Relaxed point defects in MgZn3S4 (P-43m)

Each is one defect in a periodic cell, named by the atoms that it adds and removes. Nearby atoms may have rearranged, and its site needn't be the most stable one. Unless it was free, the lattice is the bulk crystal's, which may come from another functional.

In in place of one Zn atom (InMg6S24Zn17, charge +1), relaxed in r2SCAN:
48
Lattice="-5.458 -5.458 5.458 -5.458 5.458 5.458 -5.458 0 -10.9159" pbc="T T T"
S -6.927 1.318 -6.783
Zn -8.141 -2.701 -5.504
Mg -5.432 -0.048 -5.409
Zn -8.235 2.756 -5.412
S -9.449 -4.141 -4.133
S -9.535 1.392 -4.051
S -12.312 4.052 -4.06
S -6.871 -1.411 -4.043
Zn -8.141 0.056 -2.75
In -10.917 -2.737 -2.73
Zn -5.448 -2.727 -2.717
Zn -2.73 -0.01 -2.728
Zn -10.917 2.737 -2.728
S -6.854 -4.062 -1.401
S -4.065 -1.391 -1.395
S -12.301 1.392 -1.407
S -6.844 1.414 -1.394
S -9.522 4.054 -1.397
S -9.449 -1.333 -1.326
Zn -8.137 -2.768 0.049
Mg -10.929 0.042 0.049
Mg -5.461 -0.002 0
Zn -8.18 2.735 0.004
S -9.516 -4.065 1.4
S -12.306 -1.411 1.393
S -6.854 -1.388 1.409
S -9.51 1.416 1.407
S -4.063 1.397 1.401
S -6.856 4.066 1.395
Zn -10.901 -2.731 2.727
Zn -5.475 -2.729 2.73
Zn -2.775 -0.052 2.685
Zn -8.188 0.011 2.73
Zn -5.471 2.732 2.714
Zn -13.6 -0.052 2.772
S -9.524 -1.388 4.049
S -4.049 4.046 4.044
S -6.859 -4.064 4.058
S -4.071 -1.41 4.066
S -6.866 1.418 4.051
Zn -8.24 -2.767 5.406
Mg -5.45 0.042 5.41
Mg -5.488 5.409 5.41
Mg -10.916 -0.002 5.46
Zn -8.197 2.736 5.453
S -6.928 -1.334 6.786
S -9.533 1.416 6.852
Zn -8.237 0.055 8.208

In in place of one Zn atom (InMg6S24Zn17, charge -1), relaxed in r2SCAN:
48
Lattice="-5.458 -5.458 5.458 -5.458 5.458 5.458 -5.458 0 -10.9159" pbc="T T T"
S -9.567 -1.491 -6.791
S -7.129 1.085 -6.685
Mg -5.456 -0.069 -5.458
Zn -8.268 2.679 -5.451
Mg -10.901 -5.427 -5.386
Zn -8.22 -2.768 -5.361
S -6.814 -1.446 -4.029
S -9.584 1.37 -4.003
S -9.593 -3.997 -3.948
Zn -2.768 -0.032 -2.754
Zn -8.029 0.106 -2.785
Zn -10.965 2.713 -2.685
In -11.199 -2.269 -2.257
S -6.731 1.545 -1.461
S -4.086 -1.39 -1.377
S -12.349 1.396 -1.364
S -9.51 4.044 -1.42
S -8.904 -1.047 -1.051
Mg -10.859 -0.056 -0.084
Mg -5.55 -0.005 -0.024
Zn -8.169 2.715 -0.034
Zn -8.004 -2.77 0.093
S -9.505 -4.065 1.341
S -12.364 -1.376 1.322
S -9.523 1.427 1.381
S -4.109 1.378 1.374
S -6.858 4.072 1.37
S -6.745 -1.415 1.536
Zn -10.887 -2.636 2.595
Zn -2.858 -0.119 2.703
Zn -13.674 0.024 2.695
Zn -8.16 0.046 2.69
Zn -5.451 2.766 2.706
Zn -5.465 -2.809 2.827
Zn -10.895 2.697 2.76
S -9.533 -1.362 3.941
S -6.86 1.469 4.022
S -6.906 -4.144 4.073
S -12.283 1.346 4.06
Zn -8.298 -2.771 5.347
Mg -10.875 -0.033 5.437
Mg -5.477 0.034 5.399
Zn -8.205 2.73 5.466
S -7.118 -1.237 6.545
S -9.566 1.421 6.854
S -6.871 4.042 6.861
Zn -8.202 0.021 8.159
S -9.536 -1.371 9.522

In in place of one Zn atom (InMg6S24Zn17, charge -3), loosely relaxed in r2SCAN:
48
Lattice="-5.458 -5.458 5.458 -5.458 5.458 5.458 -5.458 0 -10.9159" pbc="T T T"
S -6.978 1.087 -6.919
S -9.545 -1.503 -6.72
Zn -8.155 -2.864 -5.395
Mg -5.556 -0.043 -5.447
Mg -10.878 5.317 -5.383
Mg -10.849 0.03 -5.31
S -4.106 1.365 -4.054
S -9.459 1.582 -4.132
S -9.536 -4.159 -4.039
S -6.867 -1.477 -4.039
Zn -8.758 -0.386 -3.103
Zn -10.879 2.695 -2.763
Zn -5.512 -2.759 -2.672
In -10.793 -1.93 -2.688
Zn -2.839 -0.038 -2.66
S -6.782 1.663 -1.464
S -12.272 1.374 -1.421
S -6.889 -4.119 -1.34
S -4.21 -1.376 -1.308
S -9.551 4.056 -1.344
Zn -12.686 -2.153 -0.839
S -8.534 -0.805 -0.793
Mg -10.743 -0.072 -0.089
Mg -5.942 -0.07 -0.072
Zn -8.163 2.733 -0.006
Zn -8.089 -2.792 0.177
S -12.263 -1.279 1.356
S -4.268 1.249 1.352
S -9.516 1.457 1.48
S -6.901 4.079 1.482
S -6.8 -1.496 1.717
Zn -10.918 -2.597 2.652
Zn -13.685 -0.07 2.727
Zn -2.9 -0.132 2.711
Zn -5.446 2.708 2.747
Zn -8.177 0.045 2.805
Zn -5.483 -2.83 2.977
S -9.568 -1.352 4.041
S -6.848 1.436 4.12
S -6.931 -4.204 4.189
Zn -8.412 -2.865 5.429
Mg -10.949 -0.038 5.511
Zn -8.268 2.726 5.463
S -7.227 -1.255 6.538
S -9.632 1.451 6.89
S -6.935 3.993 6.86
Zn -8.243 0.051 8.148
S -9.48 -1.408 9.468

In in place of one Zn atom (InMg6S24Zn17, charge -2, atomic moments summing to 0.4 μB), loosely relaxed in r2SCAN:
48
Lattice="-5.458 -5.458 5.458 -5.458 5.458 5.458 -5.458 0 -10.9159" pbc="T T T"
Mg -5.479 -0.038 -10.825
S -6.993 1.342 -6.934
S -9.495 -1.46 -6.725
Zn -8.162 2.773 -5.559
Mg -5.533 0.054 -5.54
Zn -8.11 -2.831 -5.425
Mg -10.937 -0.044 -5.365
S -9.498 -4.098 -4.053
S -6.789 -1.43 -4.109
S -9.548 1.525 -4.128
Zn -8.381 -0.149 -2.931
Zn -2.844 -0.045 -2.688
Zn -10.947 2.764 -2.744
In -10.649 -2.014 -2.552
S -6.834 1.63 -1.598
S -12.247 1.336 -1.43
S -9.549 4.096 -1.417
S -4.202 -1.362 -1.31
S -8.414 -0.816 -0.728
Mg -10.689 -0.132 -0.161
Mg -5.944 -0.059 -0.083
Zn -8.191 2.727 -0.069
Zn -7.996 -2.829 0.206
S -12.285 -1.309 1.257
S -4.308 1.291 1.34
S -9.543 -4.075 1.375
S -1.498 -1.397 1.431
S -9.514 1.434 1.424
S -6.929 4.07 1.42
S -6.727 -1.508 1.745
Zn -10.902 -2.582 2.606
Zn -13.63 -0.03 2.684
Zn -2.9 -0.014 2.732
Zn -10.912 2.721 2.743
Zn -5.52 2.719 2.731
Zn -8.162 0.028 2.764
Zn -5.422 -2.85 2.998
S -9.565 -1.353 4.02
S -4.129 4.09 4.029
S -12.298 1.352 4.073
S -6.883 1.433 4.133
S -6.956 -4.178 4.154
Zn -8.414 -2.844 5.423
Mg -10.934 -0.031 5.497
Zn -8.284 2.749 5.489
S -7.162 -1.367 6.649
S -9.594 1.413 6.907
Zn -8.219 -0.002 8.163

One S vacancy (Mg6S23Zn18, charge +2), relaxed in r2SCAN:
47
Lattice="-5.458 -5.458 5.458 -5.458 5.458 5.458 -5.458 0 -10.9159" pbc="T T T"
S -6.865 -1.406 -9.469
S -6.876 1.352 -6.836
Zn -7.857 -2.406 -5.816
Mg -5.422 0.02 -5.414
Zn -8.211 2.698 -5.43
S -6.859 -1.415 -4.054
S -9.514 1.383 -4.06
Zn -10.882 2.701 -2.758
Zn -8.187 0.018 -2.737
Zn -2.727 0.004 -2.736
Zn -5.418 2.701 -2.706
Zn -11.277 -2.405 -2.405
S -6.861 -4.049 -1.415
S -14.928 -1.412 -1.411
S -9.515 -1.413 -1.412
S -4.046 -1.392 -1.399
S -12.285 1.354 -1.419
S -6.863 1.399 -1.415
S -9.539 4.025 -1.366
Zn -8.201 -2.75 0.022
Mg -10.856 0.028 0.04
Mg -5.475 -0.012 -0.024
Zn -8.153 2.693 0.042
S -9.501 -4.058 1.413
S -12.279 -1.429 1.365
S -6.873 -1.397 1.374
S -9.483 1.397 1.43
S -4.076 1.392 1.369
S -6.841 4.071 1.405
Zn -5.478 -2.716 2.672
Zn -8.156 -0.009 2.749
Zn -2.78 0.032 2.688
Zn -10.864 2.721 2.723
Zn -5.449 2.706 2.701
Zn -13.3 -0.367 3.066
S -6.86 -4.007 4.05
S -4.094 -1.385 4.036
S -9.527 -1.377 4.059
S -6.842 1.417 4.063
Mg -5.746 5.173 5.166
Zn -8.245 -2.735 5.441
Mg -10.899 0.018 5.477
Mg -5.462 0.02 5.456
Zn -8.196 2.719 5.451
S -6.89 -1.383 6.821
S -9.523 1.427 6.855
Zn -8.229 0.034 8.145

One S vacancy (Mg6S23Zn18, charge -2), relaxed in r2SCAN:
47
Lattice="-5.458 -5.458 5.458 -5.458 5.458 5.458 -5.458 0 -10.9159" pbc="T T T"
Zn -8.236 -0.117 -8.033
S -6.978 1.384 -6.788
S -9.494 -1.581 -6.677
Mg -5.434 0.019 -5.541
Mg -10.924 -0.081 -5.403
Zn -8.211 2.776 -5.429
Mg -10.811 -5.112 -5.062
Zn -7.991 -3.181 -5.115
S -6.779 -1.36 -4.077
S -9.527 1.392 -4.062
Zn -10.942 -3.289 -3.122
Zn -5.477 2.709 -2.777
Zn -5.438 -2.708 -2.738
Zn -8.205 -0.055 -2.746
Zn -13.669 0.005 -2.694
Zn -2.701 0.016 -2.707
Zn -10.868 2.795 -2.743
S -9.449 4.206 -1.552
S -9.546 -1.542 -1.54
S -12.21 1.384 -1.49
S -6.85 -4.047 -1.449
S -4.045 -1.384 -1.37
S -6.87 1.388 -1.404
S -15.069 -1.246 -1.244
Zn -8.187 -2.714 -0.067
Mg -10.876 -0.098 -0.113
Zn -8.241 2.817 -0.108
Mg -5.46 0.027 0.033
S -9.517 1.4 1.33
S -9.484 -4.069 1.383
S -12.274 -1.401 1.374
S -6.858 -1.404 1.409
S -1.417 -1.362 1.415
S -6.861 4.053 1.398
S -4.084 1.386 1.496
Zn -13.632 0.598 2.092
Zn -8.198 0.025 2.712
Zn -5.463 -2.73 2.803
Zn -5.446 2.795 2.821
S -9.533 -1.407 4.048
S -6.856 -4.077 4.121
S -6.853 1.385 4.095
Mg -10.951 0.008 5.426
Zn -8.202 -2.734 5.504
Zn -8.17 2.735 5.51
S -6.934 -1.399 6.897
S -9.565 1.403 6.86

One S vacancy (Mg6S23Zn18, charge +1, atomic moments summing to 0.3 μB), relaxed in r2SCAN:
47
Lattice="-5.458 -5.458 5.458 -5.458 5.458 5.458 -5.458 0 -10.9159" pbc="T T T"
S -6.814 -1.35 -9.533
S -6.881 1.357 -6.845
Zn -8.06 -2.619 -5.635
Zn -8.225 2.721 -5.464
Mg -5.447 -0.002 -5.429
Mg -10.79 -5.332 -5.34
S -6.887 -1.432 -4.068
S -9.523 1.382 -4.066
Zn -10.917 2.728 -2.772
Zn -8.191 0.01 -2.736
Zn -2.687 -0.023 -2.695
Zn -5.438 2.7 -2.728
Zn -11.113 -2.595 -2.586
S -6.878 -4.063 -1.431
S -14.985 -1.354 -1.36
S -9.519 -1.436 -1.427
S -4.07 -1.401 -1.403
S -12.301 1.364 -1.431
S -6.859 1.388 -1.407
S -9.539 4.045 -1.396
Zn -8.203 -2.761 0.016
Mg -10.887 0.002 -0.002
Mg -5.464 -0.007 0.002
Zn -8.166 2.714 0.013
S -9.495 -4.092 1.422
S -12.299 -1.422 1.363
S -6.868 -1.417 1.381
S -9.506 1.39 1.395
S -4.086 1.416 1.401
S -6.842 4.068 1.386
Zn -5.487 -2.757 2.705
Zn -8.173 -0.008 2.727
Zn -2.756 0.001 2.677
Zn -10.895 2.716 2.712
Zn -13.512 -0.171 2.844
Zn -5.466 2.755 2.75
S -9.522 -1.4 4.048
S -4.082 -1.406 4.038
S -6.813 -4.075 4.102
S -6.855 1.402 4.06
Zn -8.215 -2.76 5.429
Mg -5.463 0.003 5.448
Zn -8.166 2.757 5.446
Mg -10.902 0.01 5.451
S -6.879 -1.404 6.825
S -9.51 1.422 6.838
Zn -8.231 -0.002 8.157

One S vacancy (Mg6S23Zn18, charge -3, atomic moments summing to 0.5 μB), relaxed in r2SCAN:
47
Lattice="-5.458 -5.458 5.458 -5.458 5.458 5.458 -5.458 0 -10.9159" pbc="T T T"
S -6.762 -1.285 -9.561
Zn -8.178 -0.037 -8.138
S -9.477 -1.454 -6.832
S -6.979 1.377 -6.742
Mg -5.499 -0.056 -5.484
Mg -10.891 -0.08 -5.435
Zn -8.209 2.79 -5.411
Zn -8.299 -3.354 -5.277
Mg -10.613 -4.983 -5.152
S -6.89 -1.467 -4.088
S -9.519 1.383 -4.062
S -12.314 -1.443 -4.043
Zn -10.757 -3.39 -2.914
Zn -5.512 2.728 -2.794
Zn -5.481 -2.708 -2.725
Zn -8.211 -0.079 -2.743
Zn -13.606 -0.017 -2.748
Zn -2.704 0.017 -2.727
Zn -10.855 2.793 -2.743
S -9.566 -1.483 -1.458
S -12.197 1.377 -1.528
S -6.863 -4.031 -1.406
S -4.04 -1.389 -1.383
S -6.864 1.365 -1.401
S -9.478 4.099 -1.416
S -15.022 -1.268 -1.308
Mg -10.944 -0.065 -0.05
Zn -8.202 -2.703 -0.041
Mg -5.45 0.014 0.019
Zn -8.238 2.733 -0.045
S -9.52 -4.078 1.38
S -12.342 -1.362 1.429
S -6.858 -1.391 1.41
S -9.531 1.375 1.396
S -4.064 1.416 1.42
S -6.843 4.043 1.395
Zn -14 0.719 2.3
Zn -8.193 0.015 2.745
Zn -5.43 -2.713 2.772
Zn -5.406 2.791 2.798
S -6.825 -4.08 4.072
S -9.532 -1.416 4.053
S -6.83 1.398 4.082
Mg -10.938 0.022 5.427
Zn -8.146 -2.724 5.462
Zn -8.108 2.785 5.507
S -9.516 1.419 6.831

One Mg vacancy (Mg5S24Zn18, charge -2), relaxed in r2SCAN:
47
Lattice="-5.458 -5.458 5.458 -5.458 5.458 5.458 -5.458 0 -10.9159" pbc="T T T"
S -6.784 -1.325 -9.588
S -6.86 1.4 -6.858
Mg -5.465 0.003 -5.474
Zn -8.252 2.774 -5.536
Zn -8.255 -2.796 -5.426
S -9.576 -4.122 -4.123
S -12.314 -1.397 -4.054
S -6.86 -1.399 -4.068
S -9.515 1.396 -4.059
Zn -10.877 -2.801 -2.799
Zn -10.985 2.783 -2.796
Zn -5.461 -2.714 -2.721
Zn -13.699 -0.058 -2.671
Zn -8.191 0.006 -2.736
Zn -2.657 0.049 -2.667
S -6.858 -4.069 -1.402
S -9.523 -1.4 -1.403
S -4.051 -1.403 -1.397
S -12.311 1.407 -1.409
S -6.84 1.397 -1.396
S -9.52 4.055 -1.401
Zn -8.181 -2.72 -0.004
Mg -10.939 -0.001 -0.017
Mg -5.431 -0.001 0.014
Zn -8.183 2.746 -0.004
S -9.51 -4.066 1.394
S -12.319 -1.406 1.393
S -6.843 -1.403 1.4
S -9.526 1.397 1.39
S -4.056 1.407 1.403
S -6.85 4.056 1.397
Zn -10.905 -2.713 2.715
Zn -2.671 -0.057 2.668
Zn -13.713 0.046 2.661
Zn -8.173 0.006 2.729
Zn -5.486 -2.806 2.795
Zn -5.38 2.784 2.788
S -6.793 -4.122 4.119
S -9.508 -1.397 4.062
S -4.055 -1.397 4.052
S -6.853 1.4 4.054
Zn -8.112 -2.793 5.421
Mg -10.905 0.002 5.469
Mg -5.457 -0.008 5.456
Zn -8.116 2.779 5.529
S -9.507 1.399 6.852
S -9.584 -1.327 9.585

One interstitial S atom (Mg6S25Zn18, charge -2), loosely relaxed in r2SCAN:
49
Lattice="-5.458 -5.458 5.458 -5.458 5.458 5.458 -5.458 0 -10.9159" pbc="T T T"
Zn -8.147 0.036 -8.212
S -6.886 1.464 -6.829
Zn -8.209 -2.678 -5.451
Mg -5.427 0.064 -5.485
Zn -8.135 2.839 -5.395
S -6.839 -1.319 -4.07
S -9.483 1.443 -4.079
S -12.358 -1.232 -3.965
S -9.676 -3.718 -3.936
Zn -10.871 2.899 -2.858
Zn -5.466 -2.702 -2.77
Zn -2.569 -0.068 -2.702
Zn -8.212 0.014 -2.711
Zn -11 -2.512 -2.603
Zn -13.797 0 -2.523
Zn -5.165 2.455 -2.412
S -12.223 1.682 -1.528
S -9.489 4.183 -1.511
S -6.858 -4.023 -1.444
S -4.011 -1.431 -1.442
S -9.567 -1.262 -1.27
S -6.854 1.27 -1.283
Mg -16.093 0.012 -0.062
Zn -8.327 2.705 -0.14
Zn -8.235 -2.736 -0.028
Mg -5.449 -0.162 0.004
S -13.673 -0.36 0.087
Mg -11.22 -0.016 0.084
S -6.966 4.01 1.203
S -1.36 -1.274 1.266
S -4.042 1.287 1.279
S -9.61 1.388 1.341
S -9.382 -4.174 1.44
S -6.908 -1.438 1.418
S -11.838 -1.676 1.813
Zn -5.691 2.507 2.417
Zn -13.507 -0.045 2.496
Zn -5.454 -2.701 2.747
Zn -8.326 -0.057 2.689
S -4.479 3.854 3.649
S -4.072 -1.312 4.039
S -6.96 1.311 3.99
S -6.768 -4.063 4.103
S -9.388 -1.441 4.239
Mg -10.92 0.013 5.436
Mg -5.477 0.067 5.462
Zn -8.146 2.728 5.451
Zn -8.034 -2.736 5.589
S -9.535 1.449 6.854

One interstitial S atom (Mg6S25Zn18, charge -1, atomic moments summing to 0.7 μB), relaxed in r2SCAN:
49
Lattice="-5.458 -5.458 5.458 -5.458 5.458 5.458 -5.458 0 -10.9159" pbc="T T T"
Zn -8.086 -0.008 -8.208
S -9.456 -1.337 -6.849
S -6.759 1.332 -6.818
Zn -8.134 -2.678 -5.439
Mg -5.39 -0.024 -5.36
Zn -7.902 2.519 -5.17
S -9.439 -3.989 -3.989
S -12.238 -1.364 -4.024
S -6.839 -1.387 -3.976
S -9.497 1.355 -4.012
Zn -10.859 2.895 -2.852
Zn -13.555 0.139 -2.796
Zn -10.867 -2.717 -2.681
Zn -2.652 0.027 -2.722
Zn -8.222 -0.058 -2.638
Zn -5.332 2.658 -2.419
S -4.052 -1.346 -1.45
S -12.212 1.651 -1.497
S -9.532 4.116 -1.428
S -9.581 -1.378 -1.279
S -6.887 1.308 -1.296
S -6.793 -4.056 -1.224
S -13.832 -0.941 -0.602
Mg -16.085 0.034 -0.195
Zn -8.43 2.582 -0.085
Mg -11.271 -0.082 -0.03
Mg -5.447 -0.078 0.046
Zn -8.197 -2.706 0.071
S -1.25 -1.235 1.236
S -7.161 3.948 1.23
S -9.7 1.283 1.38
S -4.016 1.335 1.379
S -9.506 -4.023 1.5
S -6.893 -1.365 1.475
S -12.136 -1.496 1.766
Zn -5.675 2.546 2.471
Zn -5.415 -2.669 2.747
Zn -13.55 0.049 2.824
Zn -8.312 -0.005 2.76
Zn -10.918 2.68 2.795
S -6.889 1.379 4.034
S -6.825 -3.976 4.091
S -9.494 -1.341 4.277
Mg -5.438 0.025 5.437
Zn -8.09 2.9 5.366
Zn -8.117 -2.707 5.533
Mg -10.878 -0.023 5.814
S -9.398 1.675 6.777
S -10.264 -0.905 8.419

One interstitial Mg atom (Mg7S24Zn18, charge +2), loosely relaxed in r2SCAN:
49
Lattice="-5.458 -5.458 5.458 -5.458 5.458 5.458 -5.458 0 -10.9159" pbc="T T T"
S -6.862 -1.385 -9.507
S -6.897 1.362 -6.845
Zn -8.197 -2.73 -5.676
Mg -5.425 0.035 -5.492
Zn -8.223 2.733 -5.492
S -9.526 -4.087 -4.068
S -6.845 -1.397 -4.065
S -9.549 1.426 -4.084
S -4.075 1.364 -4.02
Zn -11.146 -2.738 -2.757
Zn -10.943 2.739 -2.751
Mg -8.19 -2.74 -2.729
Zn -2.687 -0.004 -2.705
Zn -8.192 0.215 -2.722
S -6.849 -4.083 -1.389
S -9.538 -1.397 -1.392
S -4.02 -1.376 -1.363
S -12.302 1.362 -1.438
S -6.824 1.427 -1.372
S -9.546 4.008 -1.362
Mg -10.952 0.037 0.039
Mg -5.441 0.007 0.016
Zn -8.151 2.736 0.031
Zn -8.185 -2.724 0.216
S -12.292 -1.451 1.362
S -6.83 -1.373 1.429
S -9.476 1.366 1.385
S -4.068 1.42 1.392
S -6.854 4.065 1.41
Zn -10.892 -2.718 2.748
Zn -5.456 -2.747 2.727
Zn -13.644 -0.233 2.731
Zn -2.766 0.007 2.683
Zn -10.694 2.722 2.749
Zn -5.455 2.727 2.729
Zn -8.154 0.007 2.775
S -9.516 -1.388 4.049
S -4.089 -1.371 4.031
S -6.852 -4.043 4.061
S -6.852 1.422 4.062
Zn -8.215 -2.744 5.433
Mg -5.479 0.01 5.442
Mg -5.514 5.409 5.404
Mg -10.865 -0.05 5.512
Zn -8.163 2.719 5.476
S -6.9 -1.376 6.815
S -9.523 1.414 6.85
Zn -8.23 -0.003 8.158
S -9.519 -1.389 9.508

One interstitial Mg atom (Mg7S24Zn18, charge +1, atomic moments summing to 0.6 μB), loosely relaxed in r2SCAN:
49
Lattice="-5.458 -5.458 5.458 -5.458 5.458 5.458 -5.458 0 -10.9159" pbc="T T T"
S -6.857 -1.382 -9.502
S -6.922 1.346 -6.846
Zn -8.186 -2.728 -5.674
Mg -5.427 0.038 -5.496
Zn -8.222 2.736 -5.503
S -9.54 -4.072 -4.096
S -6.851 -1.382 -4.062
S -9.561 1.455 -4.098
S -4.072 1.337 -3.999
Mg -8.195 -2.753 -2.728
Zn -11.142 -2.735 -2.747
Zn -2.682 -0.013 -2.694
Zn -8.195 0.236 -2.722
Zn -10.945 2.733 -2.736
S -12.305 1.34 -1.458
S -6.829 -4.065 -1.371
S -9.53 -1.382 -1.39
S -6.811 1.456 -1.364
S -3.995 -1.377 -1.337
S -9.552 3.985 -1.349
Mg -10.948 0.043 0.039
Mg -5.454 0 0.004
Zn -8.155 2.731 0.04
Zn -8.196 -2.729 0.214
S -12.284 -1.469 1.348
S -6.824 -1.371 1.441
S -9.454 1.349 1.392
S -4.076 1.416 1.379
S -6.844 4.066 1.416
Zn -10.887 -2.723 2.732
Zn -5.456 -2.742 2.728
Zn -13.647 -0.227 2.731
Zn -2.773 0.007 2.679
Zn -10.691 2.732 2.743
Zn -5.457 2.718 2.728
Zn -8.145 0.004 2.777
S -9.52 -1.383 4.045
S -4.094 -1.365 4.018
S -6.85 -4.044 4.059
S -6.843 1.416 4.075
Zn -8.225 -2.744 5.421
Mg -5.506 5.417 5.411
Mg -10.873 -0.041 5.502
Mg -5.468 0.001 5.456
Zn -8.151 2.714 5.492
S -6.924 -1.378 6.798
S -9.528 1.413 6.851
Zn -8.235 -0.009 8.149
S -9.534 -1.387 9.497

One interstitial Zn atom (Mg6S24Zn19, charge +2), loosely relaxed in r2SCAN:
49
Lattice="-5.458 -5.458 5.458 -5.458 5.458 5.458 -5.458 0 -10.9159" pbc="T T T"
S -6.859 -1.383 -9.506
S -6.896 1.361 -6.84
Zn -8.195 -2.733 -5.663
Mg -5.43 0.029 -5.486
Zn -8.223 2.733 -5.49
S -9.511 -4.071 -4.053
S -9.547 1.422 -4.082
S -6.86 -1.417 -4.048
S -4.075 1.363 -4.021
Zn -10.941 2.739 -2.751
Zn -11.133 -2.742 -2.749
Zn -8.188 -2.745 -2.727
Zn -2.688 -0.001 -2.701
Zn -8.191 0.2 -2.724
S -6.864 -4.07 -1.406
S -9.521 -1.417 -1.408
S -4.026 -1.379 -1.369
S -12.301 1.362 -1.437
S -6.828 1.423 -1.375
S -9.545 4.012 -1.363
Mg -10.949 0.032 0.032
Mg -5.442 0.005 0.015
Zn -8.152 2.737 0.027
Zn -8.185 -2.728 0.206
S -12.293 -1.448 1.361
S -6.834 -1.376 1.425
S -9.476 1.364 1.379
S -4.071 1.421 1.394
S -6.856 4.07 1.407
Zn -10.896 -2.72 2.747
Zn -5.457 -2.742 2.727
Zn -13.645 -0.222 2.73
Zn -2.767 0.008 2.685
Zn -10.703 2.716 2.743
Zn -5.456 2.735 2.73
Zn -8.154 0.007 2.772
S -9.52 -1.385 4.048
S -4.085 -1.374 4.035
S -6.852 -4.038 4.065
S -6.85 1.422 4.061
Zn -8.217 -2.738 5.439
Mg -5.478 0.007 5.443
Mg -5.512 5.415 5.406
Mg -10.865 -0.045 5.51
Zn -8.161 2.725 5.471
S -6.895 -1.38 6.823
S -9.523 1.42 6.846
Zn -8.229 0.001 8.155
S -9.517 -1.382 9.51

S in place of one Mg atom (Mg5S25Zn18, charge +2), loosely relaxed in r2SCAN:
48
Lattice="-5.458 -5.458 5.458 -5.458 5.458 5.458 -5.458 0 -10.9159" pbc="T T T"
S -6.863 1.41 -6.824
Zn -8.143 -2.709 -5.524
Mg -5.468 -0.005 -5.411
Zn -8.163 2.721 -5.386
S -9.564 -4.088 -4.075
S -12.319 -1.399 -4.052
S -6.886 -1.435 -4.057
S -9.518 1.388 -4.068
Zn -2.772 -0.06 -2.774
Zn -10.976 -2.687 -2.668
Zn -8.183 -0.008 -2.723
Zn -10.808 2.704 -2.693
Zn -5.467 2.712 -2.712
S -6.866 -4.056 -1.422
S -14.963 -1.4 -1.407
S -9.512 -1.419 -1.41
S -4.086 -1.387 -1.406
S -12.29 1.418 -1.438
S -6.873 1.393 -1.399
S -9.525 4.081 -1.378
Zn -8.193 -2.755 -0.002
Mg -10.887 0.006 -0.011
Mg -5.498 -0.009 0.008
S -0.027 0.012 0.028
Zn -8.177 2.726 0
S -1.337 -1.305 1.334
S -9.511 -4.057 1.424
S -12.294 -1.387 1.392
S -6.867 -1.437 1.415
S -9.494 1.396 1.392
S -4.086 1.411 1.403
S -6.841 4.081 1.384
Zn -5.397 -2.7 2.676
Zn -8.189 -0.009 2.72
Zn -10.91 2.701 2.704
Zn -5.523 2.718 2.699
Zn -13.592 -0.07 2.776
Zn -2.764 0.107 2.765
S -4.033 -1.393 4.03
S -6.85 -4.07 4.099
S -9.507 -1.412 4.052
S -6.843 1.388 4.051
Zn -8.216 2.708 5.338
Mg -10.907 0.012 5.426
Zn -8.248 -2.683 5.513
Mg -5.453 -0.006 5.45
S -9.481 1.426 6.825
Zn -8.155 0.059 8.149

S in place of one Mg atom (Mg5S25Zn18, charge +4), loosely relaxed in r2SCAN:
48
Lattice="-5.458 -5.458 5.458 -5.458 5.458 5.458 -5.458 0 -10.9159" pbc="T T T"
S -6.899 1.448 -6.783
Zn -8.059 -2.635 -5.617
Mg -5.482 0.011 -5.377
Zn -8.108 2.691 -5.24
S -9.7 -4.211 -4.26
S -6.903 -1.455 -4.061
S -9.515 1.349 -4.066
S -12.353 -1.387 -4.014
Zn -2.847 -0.167 -2.839
Zn -8.17 -0.041 -2.706
Zn -5.444 2.68 -2.689
Zn -11.056 -2.635 -2.6
Zn -10.679 2.649 -2.629
S -6.882 -4.068 -1.45
S -9.497 -1.471 -1.427
S -4.137 -1.379 -1.408
S -12.243 1.433 -1.444
S -6.885 1.389 -1.407
S -9.532 4.101 -1.345
S -15.157 -1.151 -1.206
Zn -8.185 -2.792 -0.003
Mg -10.835 -0.008 -0.02
Mg -5.539 -0.005 0.023
Zn -8.185 2.698 0.001
S -1.18 -1.13 1.165
S -6.846 4.102 1.345
S -9.488 -4.067 1.446
S -6.871 -1.478 1.422
S -12.24 -1.378 1.407
S -9.484 1.386 1.406
S -4.133 1.444 1.437
Zn -5.316 -2.642 2.597
Zn -8.193 -0.047 2.699
Zn -10.93 2.679 2.679
Zn -5.666 2.691 2.651
Zn -13.524 -0.171 2.842
Zn -2.851 0.226 2.849
S -4.018 -1.382 4.007
S -6.842 1.346 4.049
S -9.472 -1.45 4.054
S -6.665 -4.206 4.237
Zn -8.297 2.638 5.194
Mg -10.896 0.005 5.378
S -5.457 -5.4 5.458
Mg -5.458 -0.035 5.459
Zn -8.307 -2.639 5.602
S -9.473 1.44 6.779
Zn -8.086 0.197 8.08

S in place of one Mg atom (Mg5S25Zn18, charge -2), relaxed in r2SCAN:
48
Lattice="-5.458 -5.458 5.458 -5.458 5.458 5.458 -5.458 0 -10.9159" pbc="T T T"
S -6.816 1.411 -6.969
Zn -8.137 -2.458 -5.683
Mg -5.364 0.064 -5.574
Zn -8.25 2.696 -5.599
S -9.942 -5.104 -4.19
S -6.762 -1.235 -4.115
S -9.528 1.354 -4.096
S -9.258 -3.203 -3.867
Zn -5.408 2.635 -2.759
Zn -11.026 2.657 -2.79
Zn -5.553 -2.721 -2.747
Zn -11.054 -2.433 -2.688
Zn -8.188 0.025 -2.74
Zn -2.625 -0.01 -2.657
S -4.083 -1.448 -1.433
S -12.436 1.372 -1.399
S -6.832 1.365 -1.381
S -9.553 -1.228 -1.281
S -9.573 3.829 -1.299
Zn -8.211 -2.736 -0.074
Mg -5.434 -0.058 -0.014
Mg -11.052 0.058 0.08
Zn -8.188 2.616 0.081
S -6.886 -1.424 1.349
S -4.038 1.379 1.299
S -9.436 -4.103 1.378
S -12.277 -1.574 1.358
S -6.861 4 1.385
S -9.58 1.357 1.465
Zn -2.601 -0.031 2.503
Zn -5.543 -2.791 2.737
Zn -13.769 -0.35 2.671
Zn -8.213 -0.064 2.721
Zn -5.402 2.675 2.702
S -4.092 -1.277 3.862
S -9.552 -1.439 4.039
S -12.438 1.305 3.953
S -6.887 1.344 3.996
S -6.778 -4.121 4.118
S -4.171 3.994 4.051
Zn -8.129 -2.78 5.372
Mg -11.008 -0.038 5.391
Mg -5.47 -0.021 5.405
Zn -8.218 2.649 5.453
S -6.869 3.919 6.745
S -6.989 -1.277 6.805
S -9.642 1.355 6.802
Zn -8.408 -0.047 8.227
